Relaxed structures: Pm-3m BaZrO3(100) on P4/nmm NdSF(001)

4 cells of BaZrO3(100) on 5 of NdSF(001), with [001] along [120]; the film is strained by +4.8% and +4.8% in the plane and −2.0% along its normal. The learned potential PET-MAD placed the film on the substrate, for up to three pairs of terminations. DFT then relaxed up to 6 Å on each side of the interface, with the rest of the substrate held and the rest of the film rigid, and the same atoms of each slab alone.

The interface (20 Ba, 30 F, 30 Nd, 60 O, 30 S and 20 Zr atoms), relaxed in r2SCAN+rVV10:
190
Lattice="3.932 7.8641 0 -7.8641 3.932 0 0 0 53.76" pbc="T T F"
S -5.893 3.931 6.976
S -1.961 3.931 6.976
S -5.893 7.863 6.976
S -1.961 7.863 6.976
S 1.971 7.863 6.976
Nd 0.005 1.96 7.929
Nd -3.926 5.892 7.929
Nd 0.006 5.892 7.929
Nd -3.926 9.824 7.929
Nd 0.006 9.824 7.929
F -1.963 1.962 9.587
F -3.925 3.928 9.588
F 0.007 3.928 9.588
F -5.895 5.894 9.587
F -1.963 5.894 9.587
F 1.969 5.894 9.587
F -3.925 7.86 9.588
F 0.007 7.86 9.588
F -1.963 9.826 9.587
F -3.925 11.792 9.588
Nd -5.898 3.93 11.228
Nd -1.966 3.93 11.228
Nd -5.898 7.862 11.228
Nd -1.966 7.862 11.228
Nd 1.966 7.862 11.228
S -3.932 1.966 12.125
S 0 1.966 12.125
S -3.932 5.898 12.125
S 0 5.898 12.125
S -3.932 9.83 12.125
S -5.898 3.932 14.177
S -1.966 3.932 14.177
S 1.966 3.932 14.177
S -1.966 7.864 14.177
S 1.966 7.864 14.177
Nd -3.932 1.966 15.028
Nd 0 1.966 15.028
Nd -3.932 5.898 15.028
Nd 0 5.898 15.028
Nd -3.932 9.83 15.028
F 0 0 16.601
F -1.966 1.966 16.601
F -3.932 3.932 16.601
F 0 3.932 16.601
F -5.898 5.898 16.601
F -1.966 5.898 16.601
F 1.966 5.898 16.601
F -3.932 7.864 16.601
F 0 7.864 16.601
F -1.966 9.83 16.601
Nd -5.898 3.932 18.173
Nd -1.966 3.932 18.173
Nd 1.966 3.932 18.173
Nd -1.966 7.864 18.173
Nd 1.966 7.864 18.173
S -3.932 1.966 19.024
S 0 1.966 19.024
S -3.932 5.898 19.024
S 0 5.898 19.024
S -3.932 9.83 19.024
S -5.898 3.932 21.076
S -1.966 3.932 21.076
S 1.966 3.932 21.076
S -1.966 7.864 21.076
S 1.966 7.864 21.076
Nd -0.01 1.983 21.922
Nd -3.914 5.908 21.922
Nd -3.95 9.819 21.922
Nd 0.01 9.812 21.922
Nd 0 5.898 22.004
F -0.038 0.038 23.473
F -3.893 3.893 23.473
F 0.022 3.873 23.515
F -5.859 5.936 23.473
F -2.024 5.876 23.515
F 2.025 5.919 23.515
F -0.021 7.921 23.515
F -2.004 9.791 23.473
F -1.966 1.965 23.618
F -3.932 7.863 23.618
Nd -5.898 3.931 24.786
Nd -1.863 3.901 25.197
Nd 1.997 4.033 25.197
Nd -1.996 7.76 25.197
Nd 1.864 7.894 25.198
S 0.001 5.897 25.74
S 0.163 1.903 25.986
S -3.994 5.734 25.987
S -0.163 9.892 25.986
S -3.87 9.991 25.985
O -1.638 4.049 27.547
O 1.849 4.256 27.55
O -1.846 7.534 27.547
O 1.64 7.744 27.55
Zr 1.147 2.611 28.369
Zr -3.283 4.748 28.369
Zr 3.284 7.038 28.368
Zr -1.143 9.177 28.369
O 0.09 0.877 28.943
O -4.017 3.045 28.946
O -5.014 5.807 28.946
O -2.846 9.913 28.944
Ba 0.001 5.894 28.985
O 0.669 3.343 30.176
O -2.547 5.225 30.176
O 2.552 6.562 30.176
O -0.668 8.442 30.176
Ba -1.963 1.961 30.346
Ba -3.929 7.86 30.346
Ba -5.897 3.927 30.672
O -0.082 0.904 32.207
O -3.847 3.018 32.207
O -4.988 5.976 32.207
O -2.873 9.741 32.207
Zr 1.011 3.087 32.271
Zr -2.803 4.884 32.271
Zr 2.806 6.902 32.271
Zr -1.007 8.698 32.271
O -1.023 3.886 32.436
O 2.008 4.868 32.435
O -2.005 6.918 32.436
O 1.026 7.899 32.435
Ba -1.964 1.961 34.312
O 0.985 2.944 34.312
Ba -5.896 3.927 34.312
O -2.947 4.91 34.312
Ba 0.002 5.893 34.312
O 2.951 6.876 34.312
Ba -3.93 7.859 34.312
O -0.981 8.842 34.312
O 0.002 0.978 36.368
O -3.93 2.944 36.368
Zr 0.985 2.944 36.368
O -0.981 3.927 36.368
Zr -2.947 4.91 36.368
O 1.968 4.91 36.368
O -4.913 5.893 36.368
O -1.964 6.876 36.368
Zr 2.951 6.876 36.368
O 0.985 7.859 36.368
Zr -0.981 8.842 36.368
O -2.947 9.825 36.368
Ba -1.964 1.961 38.424
O 0.985 2.944 38.424
Ba -5.896 3.927 38.424
O -2.947 4.91 38.424
Ba 0.002 5.893 38.424
O 2.951 6.876 38.424
Ba -3.93 7.859 38.424
O -0.981 8.842 38.424
O 0.002 0.978 40.48
O -3.93 2.944 40.48
Zr 0.985 2.944 40.48
O -0.981 3.927 40.48
Zr -2.947 4.91 40.48
O 1.968 4.91 40.48
O -4.913 5.893 40.48
O -1.964 6.876 40.48
Zr 2.951 6.876 40.48
O 0.985 7.859 40.48
Zr -0.981 8.842 40.48
O -2.947 9.825 40.48
Ba -1.914 2.044 42.489
O 0.933 2.861 42.522
Ba -5.846 4.01 42.489
O -2.999 4.827 42.522
Ba 0.052 5.976 42.489
O 2.899 6.793 42.522
Ba -3.88 7.942 42.489
O -1.033 8.759 42.522
O -0.02 0.958 44.57
O -3.952 2.924 44.57
Zr 1.05 3.052 44.62
O -0.977 3.952 44.591
O 1.946 4.89 44.57
Zr -2.882 5.018 44.62
O -4.909 5.918 44.591
O -1.986 6.856 44.57
Zr 3.016 6.984 44.62
O 0.989 7.884 44.591
Zr -0.916 8.95 44.62
O -2.943 9.85 44.591
Ba -1.813 2.211 46.418
Ba -5.745 4.177 46.418
Ba 0.153 6.143 46.418
Ba -3.779 8.109 46.418
O 0.858 2.737 46.593
O -3.074 4.703 46.593
O 2.824 6.669 46.593
O -1.108 8.635 46.593

The strained slab of Pm-3m BaZrO3(100) alone (20 Ba, 60 O and 20 Zr atoms), relaxed in r2SCAN+rVV10:
100
Lattice="3.932 7.8641 0 -7.8641 3.932 0 0 0 32" pbc="T T F"
O -0.021 0.897 6.841
O -3.952 2.863 6.84
Zr 0.946 3.058 6.849
O -0.914 3.875 6.842
O 1.945 4.829 6.841
Zr -2.986 5.024 6.849
O -4.846 5.841 6.84
O -1.986 6.795 6.841
Zr 2.912 6.99 6.849
O 1.052 7.807 6.841
Zr -1.02 8.956 6.849
O -2.88 9.773 6.841
Ba -1.996 2.049 8.671
Ba -5.928 4.014 8.671
Ba -0.03 5.98 8.67
Ba -3.961 7.947 8.671
O 1.012 2.867 8.777
O -2.921 4.834 8.777
O 2.978 6.799 8.777
O -0.953 8.766 8.777
O -0.013 0.944 10.851
O -3.944 2.911 10.851
Zr 0.955 3.027 10.857
O -0.949 3.908 10.85
O 1.953 4.876 10.851
Zr -2.978 4.992 10.857
O -4.881 5.874 10.851
O -1.978 6.843 10.851
Zr 2.92 6.96 10.857
O 1.017 7.84 10.851
Zr -1.013 8.924 10.857
O -2.915 9.805 10.85
Ba -1.963 1.957 12.886
O 0.986 2.94 12.886
Ba -5.895 3.923 12.886
O -2.946 4.906 12.886
Ba 0.003 5.889 12.886
O 2.952 6.872 12.886
Ba -3.929 7.855 12.886
O -0.98 8.838 12.886
O 0.003 0.974 14.941
O -3.929 2.94 14.941
Zr 0.986 2.94 14.941
O -0.98 3.923 14.941
Zr -2.946 4.906 14.941
O 1.969 4.906 14.941
O -4.912 5.889 14.941
O -1.963 6.872 14.941
Zr 2.952 6.872 14.941
O 0.986 7.855 14.941
Zr -0.98 8.838 14.941
O -2.946 9.821 14.941
Ba -1.963 1.957 16.997
O 0.986 2.94 16.997
Ba -5.895 3.923 16.997
O -2.946 4.906 16.997
Ba 0.003 5.889 16.997
O 2.952 6.872 16.997
Ba -3.929 7.855 16.997
O -0.98 8.838 16.997
O 0.003 0.974 19.053
O -3.929 2.94 19.053
Zr 0.986 2.94 19.053
O -0.98 3.923 19.053
Zr -2.946 4.906 19.053
O 1.969 4.906 19.053
O -4.912 5.889 19.053
O -1.963 6.872 19.053
Zr 2.952 6.872 19.053
O 0.986 7.855 19.053
Zr -0.98 8.838 19.053
O -2.946 9.821 19.053
Ba -1.913 2.04 21.062
O 0.934 2.857 21.095
Ba -5.845 4.006 21.062
O -2.998 4.823 21.095
Ba 0.053 5.972 21.062
O 2.9 6.789 21.095
Ba -3.878 7.938 21.062
O -1.032 8.755 21.095
O -0.019 0.954 23.143
O -3.951 2.92 23.143
O 1.947 4.886 23.143
O -1.985 6.852 23.143
Zr 1.051 3.048 23.193
O -0.976 3.948 23.164
Zr -2.881 5.014 23.193
O -4.908 5.914 23.164
Zr 3.017 6.98 23.193
O 0.99 7.88 23.164
Zr -0.915 8.946 23.193
O -2.942 9.846 23.164
Ba -1.812 2.207 24.991
Ba -5.744 4.173 24.991
Ba 0.154 6.139 24.991
Ba -3.778 8.105 24.991
O 0.859 2.733 25.166
O -3.073 4.699 25.166
O 2.825 6.665 25.166
O -1.107 8.631 25.166

The interface (20 Ba, 30 F, 30 Nd, 60 O, 30 S and 20 Zr atoms), relaxed in r2SCAN+rVV10:
190
Lattice="3.932 7.8641 0 -7.8641 3.932 0 0 0 53.76" pbc="T T F"
S -5.893 3.931 6.574
S -1.961 3.931 6.574
S -5.893 7.863 6.574
S -1.961 7.863 6.574
S 1.971 7.863 6.574
Nd 0.005 1.96 7.528
Nd -3.926 5.892 7.528
Nd 0.006 5.892 7.528
Nd -3.926 9.824 7.528
Nd 0.006 9.824 7.528
F -1.963 1.962 9.185
F -3.925 3.928 9.187
F 0.007 3.928 9.187
F -5.895 5.894 9.185
F -1.963 5.894 9.185
F 1.969 5.894 9.185
F -3.925 7.86 9.187
F 0.007 7.86 9.187
F -1.963 9.826 9.185
F -3.925 11.792 9.187
Nd -5.898 3.93 10.826
Nd -1.966 3.93 10.826
Nd -5.898 7.862 10.826
Nd -1.966 7.862 10.826
Nd 1.966 7.862 10.826
S -3.932 1.966 11.724
S 0 1.966 11.724
S -3.932 5.898 11.724
S 0 5.898 11.724
S -3.932 9.83 11.724
S -5.898 3.932 13.776
S -1.966 3.932 13.776
S 1.966 3.932 13.776
S -1.966 7.864 13.776
S 1.966 7.864 13.776
Nd -3.932 1.966 14.627
Nd 0 1.966 14.627
Nd -3.932 5.898 14.627
Nd 0 5.898 14.627
Nd -3.932 9.83 14.627
F 0 0 16.199
F -1.966 1.966 16.199
F -3.932 3.932 16.199
F 0 3.932 16.199
F -5.898 5.898 16.199
F -1.966 5.898 16.199
F 1.966 5.898 16.199
F -3.932 7.864 16.199
F 0 7.864 16.199
F -1.966 9.83 16.199
Nd -5.898 3.932 17.771
Nd -1.966 3.932 17.771
Nd 1.966 3.932 17.771
Nd -1.966 7.864 17.771
Nd 1.966 7.864 17.771
S -3.932 1.966 18.622
S 0 1.966 18.622
S -3.932 5.898 18.622
S 0 5.898 18.622
S -3.932 9.83 18.622
S -5.898 3.932 20.674
S -1.966 3.932 20.674
S 1.966 3.932 20.674
S -1.966 7.864 20.674
S 1.966 7.864 20.674
Nd -3.93 1.969 21.546
Nd -0.008 1.961 21.535
Nd -3.924 5.888 21.535
Nd -0.01 5.894 21.531
Nd -3.932 9.839 21.528
F -0.005 0.01 23.101
F -1.974 1.962 23.141
F -3.926 3.93 23.133
F -0.012 3.906 23.113
F -5.89 5.889 23.109
F -1.959 5.889 23.107
F 1.942 5.901 23.095
F -3.93 7.873 23.091
F -0.005 7.858 23.125
F -1.97 9.836 23.111
Nd 1.966 3.931 24.619
Nd -5.904 3.941 24.704
Nd 1.95 7.841 24.705
Nd -1.983 7.864 24.669
Nd -1.956 3.913 24.764
S 0.029 1.933 25.645
S -0.011 5.845 25.637
S -3.897 5.942 25.612
S -0.038 9.819 25.629
S -3.977 9.857 25.597
O -1.61 3.102 28.672
O -5.096 4.988 28.709
O 1.036 7.167 28.701
O -3.471 8.773 28.73
Ba -0.504 0.475 28.875
Ba -4.228 2.426 28.918
Ba 1.683 4.506 28.872
Ba -2.584 6.239 28.892
O 0.614 2.278 30.61
O -0.381 5.217 30.593
O -1.297 8.159 30.637
O -6.331 3.207 30.669
Zr -1.369 3.346 30.663
Zr -5.355 5.27 30.679
Zr 0.586 7.263 30.664
Zr -3.326 9.206 30.678
O -2.328 1.257 30.803
O -3.287 4.221 30.822
O 2.618 6.114 30.795
O -4.34 7.083 30.796
Ba -0.399 0.332 32.811
Ba -4.316 2.303 32.815
O -1.271 3.202 32.76
Ba 1.586 4.269 32.808
O -5.349 5.071 32.767
Ba -2.361 6.225 32.811
O 0.627 7.073 32.756
O -3.242 9.005 32.766
O -2.332 1.245 34.803
O 0.617 2.228 34.803
O -6.264 3.211 34.803
Zr -1.349 3.211 34.803
O -3.315 4.194 34.803
Zr -5.281 5.177 34.803
O -0.366 5.177 34.803
O 2.583 6.16 34.803
O -4.298 7.143 34.803
Zr 0.617 7.143 34.803
O -1.349 8.126 34.803
Zr -3.315 9.109 34.803
Ba -0.366 0.262 36.859
Ba -4.298 2.228 36.859
O -1.349 3.211 36.859
Ba 1.6 4.194 36.859
O -5.281 5.177 36.859
Ba -2.332 6.16 36.859
O 0.617 7.143 36.859
O -3.315 9.109 36.859
O -2.332 1.245 38.915
O 0.617 2.228 38.915
O -6.264 3.211 38.915
Zr -1.349 3.211 38.915
O -3.315 4.194 38.915
Zr -5.281 5.177 38.915
O -0.366 5.177 38.915
O 2.583 6.16 38.915
O -4.298 7.143 38.915
Zr 0.617 7.143 38.915
O -1.349 8.126 38.915
Zr -3.315 9.109 38.915
Ba -0.366 0.262 40.971
Ba -4.298 2.228 40.971
O -1.349 3.211 40.971
Ba 1.6 4.194 40.971
O -5.281 5.177 40.971
Ba -2.332 6.16 40.971
O 0.617 7.143 40.971
O -3.315 9.109 40.971
O -2.312 1.274 43.004
O 0.65 2.213 43.005
O -6.243 3.24 43.004
Zr -1.437 3.183 42.999
O -3.282 4.179 43.005
Zr -5.369 5.149 42.999
O -0.345 5.206 43.004
O 2.616 6.145 43.005
Zr 0.529 7.115 42.999
O -4.277 7.172 43.004
O -1.316 8.111 43.005
Zr -3.403 9.081 42.999
O -1.271 3.233 45.081
O -5.203 5.199 45.081
O 0.695 7.165 45.081
O -3.237 9.131 45.081
Ba 1.491 4.166 45.196
Ba -2.441 6.132 45.196
Ba 3.457 8.098 45.196
Ba -0.475 10.064 45.196
O -2.295 1.31 47.017
O 0.688 2.199 47.015
Zr -1.493 3.169 47.009
O -6.227 3.276 47.017
O -3.244 4.165 47.015
Zr -5.425 5.135 47.009
O -0.329 5.242 47.017
O 2.654 6.132 47.015
Zr 0.473 7.101 47.009
O -4.261 7.208 47.017
O -1.278 8.098 47.015
Zr -3.459 9.067 47.009

The strained slab of Pm-3m BaZrO3(100) alone (20 Ba, 60 O and 20 Zr atoms), relaxed in r2SCAN+rVV10:
100
Lattice="3.932 7.8641 0 -7.8641 3.932 0 0 0 32" pbc="T T F"
O -1.029 3.116 6.852
O -5.527 4.894 6.852
O 0.371 6.86 6.852
O -2.996 9.015 6.851
Ba -0.297 0.513 7.032
Ba -4.552 2.37 7.031
Ba 1.347 4.336 7.031
Ba -2.262 6.411 7.031
O -2.392 1.246 8.747
O -3.315 4.214 8.748
O 2.583 6.18 8.748
O -4.357 7.144 8.747
Zr -1.432 3.302 8.809
Zr -5.315 5.284 8.809
Zr 0.583 7.25 8.809
Zr -3.398 9.199 8.81
O 0.635 2.196 8.948
O -6.306 3.159 8.949
O -0.409 5.125 8.949
O -1.331 8.094 8.948
O -1.399 3.089 10.9
O -5.215 5.093 10.901
O 0.682 7.059 10.9
O -3.365 8.987 10.901
Ba -0.398 0.325 10.956
Ba -4.354 2.284 10.955
Ba 1.544 4.25 10.955
Ba -2.363 6.223 10.956
O -2.35 1.224 12.944
O 0.599 2.207 12.944
O -6.282 3.19 12.944
Zr -1.367 3.19 12.944
O -3.333 4.173 12.944
Zr -5.299 5.156 12.944
O -0.384 5.156 12.944
O 2.565 6.139 12.944
O -4.316 7.122 12.944
Zr 0.599 7.122 12.944
O -1.367 8.105 12.944
Zr -3.333 9.088 12.944
Ba -0.384 0.241 15
Ba -4.316 2.207 15
O -1.367 3.19 15
Ba 1.582 4.173 15
O -5.299 5.156 15
Ba -2.35 6.139 15
O 0.599 7.122 15
O -3.333 9.088 15
O -2.35 1.224 17.055
O 0.599 2.207 17.055
O -6.282 3.19 17.055
Zr -1.367 3.19 17.055
O -3.333 4.173 17.055
Zr -5.299 5.156 17.055
O -0.384 5.156 17.055
O 2.565 6.139 17.055
O -4.316 7.122 17.055
Zr 0.599 7.122 17.055
O -1.367 8.105 17.055
Zr -3.333 9.088 17.055
Ba -0.384 0.241 19.111
Ba -4.316 2.207 19.111
O -1.367 3.19 19.111
Ba 1.582 4.173 19.111
O -5.299 5.156 19.111
Ba -2.35 6.139 19.111
O 0.599 7.122 19.111
O -3.333 9.088 19.111
O -2.329 1.253 21.145
O 0.632 2.192 21.145
O -6.261 3.219 21.145
Zr -1.455 3.162 21.139
O -3.3 4.158 21.145
Zr -5.387 5.128 21.139
O -0.363 5.185 21.145
O 2.598 6.125 21.145
Zr 0.511 7.094 21.139
O -4.295 7.151 21.145
O -1.334 8.091 21.145
Zr -3.421 9.06 21.139
O -1.288 3.212 23.221
O -5.22 5.178 23.221
O 0.678 7.144 23.221
O -3.254 9.11 23.221
Ba 1.473 4.145 23.336
Ba -2.459 6.111 23.336
Ba 3.439 8.077 23.336
Ba -0.493 10.043 23.336
Zr -1.51 3.148 25.149
Zr -5.442 5.114 25.149
Zr 0.456 7.08 25.149
Zr -3.476 9.046 25.149
O -2.312 1.289 25.157
O 0.67 2.179 25.156
O -6.244 3.255 25.157
O -3.262 4.145 25.156
O -0.346 5.221 25.157
O 2.636 6.111 25.156
O -4.278 7.187 25.157
O -1.296 8.077 25.156
